Relaxed crystal structures

NaSnTe (P-3m1), relaxed in r2SCAN+rVV10:
{"group": "P-3m1", "cell": {"a": 5.006, "c": 10.145}, "sites": [["Na", "2d", "1/3", "2/3", 0.8735], ["Sn", "2d", "1/3", "2/3", 0.4623], ["Te", "2d", "1/3", "2/3", 0.1904]]}

BaSn2Te2 (P-3m1), relaxed in r2SCAN+rVV10:
{"group": "P-3m1", "cell": {"a": 4.948, "c": 10}, "sites": [["Ba", "1a", 0, 0, 0], ["Sn", "2d", "1/3", "2/3", 0.4645], ["Te", "2d", "1/3", "2/3", 0.189]]}

Sn2RuTe2 (P21), relaxed in r2SCAN+rVV10:
{"group": "P2_1", "cell": {"a": 6.217, "b": 6.094, "c": 7.184, "beta": 74.81}, "sites": [["Ru", "2a", -0.0116, 0, 0.7494], ["Sn", "2a", 0.1617, 0.1854, 0.0047], ["Sn", "2a", 0.6835, 0.2539, 0.4066], ["Te", "2a", 0.3491, 0.7889, 0.1734], ["Te", "2a", 0.7957, 0.8129, 0.5021]]}

SnTe (Ama2), relaxed in r2SCAN+rVV10:
{"group": "Ama2", "cell": {"a": 4.479, "b": 12.401, "c": 4.626}, "sites": [["Sn", "4b", 0.25, 0.1267, 0.081], ["Te", "4b", 0.25, 0.361, 0.0231]]}

SnTe (P63/mmc), relaxed in r2SCAN+rVV10:
{"group": "P6_3/mmc", "cell": {"a": 4.437, "c": 22.511}, "sites": [["Sn", "2a", 0, 0, 0], ["Sn", "4f", "2/3", "1/3", 0.1645], ["Te", "4f", "1/3", "2/3", 0.0823], ["Te", "2b", 0, 0, 0.25]]}
